Relaxed surfaces of CoBi3N3Ca8 (P4/mmm)

Miller indices refer to the conventional cell with roughly a = 4.8 Å, c = 13.8 Å. A slab's termination, or an adsorbate's site, needn't be the most stable one. Unless it was free, the lattice is the bulk crystal's, which may come from another functional.

A (001) slab (6 Bi, 16 Ca, 2 Co and 6 N atoms, net moment 0.6 μB), relaxed in r2SCAN+rVV10 with the first 17 atoms held:
30
Lattice="4.9344 0 0 0 4.9344 0 0 0 39.7592" pbc="T T F"
Ca 0 0 13.822
Bi 2.467 2.467 13.843
N 0 0 16.235
Ca 2.467 0 16.235
Ca 0 2.467 16.235
Ca 0 0 18.648
Bi 2.467 2.467 18.627
Ca 2.467 0 21.111
Ca 0 2.467 21.111
N 0 0 21.152
Co 0 0 23.035
Bi 2.467 2.467 23.035
N 0 0 24.919
Ca 2.467 0 24.96
Ca 0 2.467 24.96
Ca 0 0 27.423
Bi 2.467 2.467 27.444
Ca 2.467 0 7.499
Ca 0 2.467 7.499
N 0 0 7.655
Bi 2.467 2.467 9.384
Co 0 0 9.479
N 0 0 11.367
Ca 2.467 0 11.364
Ca 0 2.467 11.364
N 0 0 29.821
Ca 2.467 0 29.872
Ca 0 2.467 29.872
Ca 0 0 32.23
Bi 2.467 2.467 32.152

A (100) slab (18 Bi, 48 Ca, 6 Co and 18 N atoms), relaxed in r2SCAN+rVV10 with the first 30 atoms held:
90
Lattice="4.9344 0 0 0 27.2024 0 0 0 27.3561" pbc="T T F"
Co 0 0 12.444
N 0 1.883 12.444
Ca 2.467 1.924 12.444
Ca 0 4.387 12.444
N 0 6.801 12.444
Ca 2.467 6.801 12.444
Ca 0 9.214 12.444
N 0 11.718 12.444
Ca 2.467 11.677 12.444
Co 0 13.601 12.444
N 0 15.485 12.444
Ca 2.467 15.525 12.444
Ca 0 17.989 12.444
N 0 20.402 12.444
Ca 2.467 20.402 12.444
Ca 0 22.815 12.444
N 0 25.319 12.444
Ca 2.467 25.278 12.444
Bi 2.467 0 14.912
Ca 0 1.924 14.912
Bi 2.467 4.409 14.912
Ca 0 6.801 14.912
Bi 2.467 9.193 14.912
Ca 0 11.677 14.912
Bi 2.467 13.601 14.912
Ca 0 15.525 14.912
Bi 2.467 18.01 14.912
Ca 0 20.402 14.912
Bi 2.467 22.794 14.912
Ca 0 25.278 14.912
Ca 2.467 1.875 7.401
Ca 2.467 11.726 7.401
Ca 2.467 15.477 7.401
Ca 2.467 25.327 7.401
Ca 0 4.41 7.477
Ca 2.467 6.801 7.542
Ca 0 9.191 7.477
Ca 0 18.011 7.477
Ca 2.467 20.402 7.542
Ca 0 22.793 7.477
Co 0 0 7.573
N 0 1.84 7.554
N 0 6.801 7.639
N 0 11.761 7.554
Co 0 13.601 7.573
N 0 15.441 7.554
N 0 20.402 7.639
N 0 25.362 7.554
Bi 2.467 0 9.941
Bi 2.467 4.384 9.93
Bi 2.467 9.217 9.93
Bi 2.467 13.601 9.941
Bi 2.467 17.985 9.93
Bi 2.467 22.819 9.93
Ca 0 1.948 9.97
Ca 0 6.801 9.994
Ca 0 11.653 9.97
Ca 0 15.549 9.97
Ca 0 20.402 9.994
Ca 0 25.254 9.97
N 0 6.801 17.333
Ca 2.467 6.801 17.342
N 0 20.402 17.333
Ca 2.467 20.402 17.342
N 0 1.85 17.435
Ca 0 4.404 17.366
Ca 0 9.198 17.366
N 0 11.751 17.435
N 0 15.451 17.435
Ca 0 18.005 17.366
Ca 0 22.799 17.366
N 0 25.352 17.435
Co 0 0 17.497
Ca 2.467 1.927 17.459
Ca 2.467 11.674 17.459
Co 0 13.601 17.497
Ca 2.467 15.528 17.459
Ca 2.467 25.275 17.459
Bi 2.467 4.42 19.645
Bi 2.467 9.182 19.645
Bi 2.467 18.021 19.645
Bi 2.467 22.783 19.645
Ca 0 6.801 19.737
Ca 0 20.402 19.737
Ca 0 2.111 19.901
Ca 0 11.491 19.901
Ca 0 15.712 19.901
Ca 0 25.092 19.901
Bi 2.467 0 20.118
Bi 2.467 13.601 20.118

A (201) slab (18 Bi, 48 Ca, 6 Co and 18 N atoms, net moment 0.8 μB), relaxed in r2SCAN+rVV10 with the first 35 atoms held:
90
Lattice="4.9344 0 0 0 27.6463 0 0 0 29.1459" pbc="T T F"
Ca 0 1.453 11.926
N 0 15.236 11.918
Ca 2.467 15.276 11.926
Bi 2.467 3.897 12.369
Ca 0 17.7 12.365
Ca 0 6.251 12.796
N 0 20.074 12.796
Ca 2.467 20.074 12.796
Bi 2.467 8.605 13.223
Ca 0 22.449 13.227
Ca 0 11.049 13.666
N 0 24.912 13.674
Ca 2.467 24.872 13.666
Bi 2.467 12.942 14.01
Co 0 26.766 14.01
N 0 0.972 14.346
Ca 2.467 1.013 14.353
Ca 0 14.836 14.353
Ca 0 3.436 14.793
Bi 2.467 17.28 14.797
N 0 5.811 15.224
Ca 2.467 5.811 15.224
Ca 0 19.634 15.224
Ca 0 8.185 15.654
Bi 2.467 21.987 15.65
N 0 10.649 16.101
Ca 2.467 10.609 16.094
Ca 0 24.432 16.094
Co 0 12.502 16.437
Bi 2.467 26.325 16.437
Ca 0 0.572 16.781
N 0 14.355 16.773
Ca 2.467 14.395 16.781
Bi 2.467 3.017 17.224
Ca 0 16.819 17.22
Bi 2.467 4.909 7.686
Ca 0 18.85 7.741
Ca 0 7.161 8.042
N 0 21.001 8.102
Ca 2.467 21.192 8.105
Ca 0 23.461 8.238
Bi 2.467 9.446 8.588
Ca 0 11.754 8.736
Ca 2.467 25.816 8.697
Bi 2.467 13.849 8.78
N 0 25.789 8.858
Ca 2.467 1.967 9.226
Co 0 27.587 9.262
N 0 1.715 9.542
Ca 0 15.552 9.564
Ca 0 4.281 9.788
Bi 2.467 18.196 9.808
N 0 6.681 10.405
Ca 2.467 6.661 10.423
Ca 0 20.645 10.471
Ca 0 9.031 10.823
Bi 2.467 22.929 10.828
Ca 2.467 11.524 11.148
N 0 11.579 11.225
Ca 0 25.283 11.24
Bi 2.467 27.22 11.511
Co 0 13.364 11.61
Ca 0 5.41 17.612
N 0 19.186 17.612
Ca 2.467 19.197 17.649
Bi 2.467 7.734 18.113
Ca 0 21.556 18.073
Ca 0 10.129 18.491
Ca 2.467 24.003 18.645
N 0 24.079 18.583
Bi 2.467 12.065 18.922
Co 0 25.889 18.886
Ca 2.467 0.057 19.247
N 0 0.09 19.29
Ca 0 14.136 19.304
Bi 2.467 16.429 19.532
Ca 0 2.642 19.577
N 0 4.959 19.918
Ca 2.467 4.929 20.042
Ca 0 18.801 19.983
Bi 2.467 21.156 20.297
Ca 0 7.262 20.525
N 0 9.687 20.892
Ca 2.467 9.712 21.01
Ca 0 23.384 20.972
Co 0 11.514 21.142
N 0 13.236 21.533
Ca 0 27.222 21.608
Ca 2.467 13.692 21.651
Bi 2.467 25.412 21.71

A (101) slab (18 Bi, 48 Ca, 6 Co and 18 N atoms), relaxed in r2SCAN+rVV10 with the first 36 atoms held:
90
Lattice="4.9344 0 0 0 28.9372 0 0 0 28.7762" pbc="T T F"
Bi 2.467 1.62 11.989
Bi 2.467 16.089 11.989
Ca 2.467 9.294 12.149
Ca 2.467 23.763 12.149
N 0 9.332 12.163
N 0 23.801 12.163
Ca 0 3.869 12.805
Co 0 11.103 12.805
Ca 0 18.337 12.805
Co 0 25.572 12.805
N 0 12.873 13.447
N 0 27.342 13.447
Ca 2.467 12.912 13.461
Ca 2.467 27.38 13.461
Bi 2.467 6.117 13.621
Bi 2.467 20.586 13.621
Ca 0 0.759 14.301
Ca 0 15.227 14.301
Ca 0 8.453 14.468
Ca 0 22.921 14.468
N 0 3.027 15.124
Ca 2.467 3.027 15.124
Bi 2.467 10.261 15.124
N 0 17.496 15.124
Ca 2.467 17.496 15.124
Bi 2.467 24.73 15.124
Ca 0 12.07 15.78
Ca 0 26.539 15.78
Ca 0 5.296 15.947
Ca 0 19.764 15.947
Bi 2.467 14.406 16.628
Bi 2.467 28.874 16.628
N 0 7.65 16.801
Ca 2.467 7.611 16.787
N 0 22.118 16.801
Ca 2.467 22.08 16.787
Ca 2.467 10.915 7.434
Ca 2.467 25.384 7.434
N 0 11.234 7.633
N 0 25.703 7.634
Co 0 12.894 8.236
Co 0 27.363 8.237
Ca 0 5.751 8.372
Ca 0 20.22 8.372
Ca 2.467 0.124 8.7
Ca 2.467 14.593 8.7
N 0 0.152 8.895
N 0 14.621 8.895
Bi 2.467 7.728 9.059
Bi 2.467 22.197 9.059
Ca 0 2.375 9.68
Ca 0 10.051 9.689
Ca 0 16.843 9.68
Ca 0 24.52 9.689
N 0 4.72 10.422
Bi 2.467 11.928 10.449
N 0 19.189 10.422
Bi 2.467 26.396 10.449
Ca 2.467 4.725 10.554
Ca 2.467 19.193 10.554
Ca 0 13.737 11.146
Ca 0 28.206 11.146
Ca 0 7.03 11.371
Ca 0 21.498 11.371
Ca 0 2.076 17.353
Co 0 9.443 17.4
Ca 0 16.545 17.353
Co 0 23.912 17.4
N 0 11.126 18.087
N 0 25.595 18.087
Ca 2.467 11.145 18.161
Ca 2.467 25.614 18.16
Bi 2.467 4.461 18.343
Bi 2.467 18.93 18.343
Ca 0 6.947 19.052
Ca 0 13.487 19.139
Ca 0 21.416 19.052
Ca 0 27.955 19.139
N 0 1.44 19.594
N 0 15.909 19.594
Ca 2.467 1.098 19.722
Ca 2.467 15.566 19.722
Bi 2.467 8.454 20.206
Bi 2.467 22.922 20.206
Ca 0 3.464 20.306
Ca 0 17.932 20.307
Ca 0 10.447 20.532
Ca 0 24.915 20.532
Bi 2.467 12.533 21.069
Bi 2.467 27.001 21.069
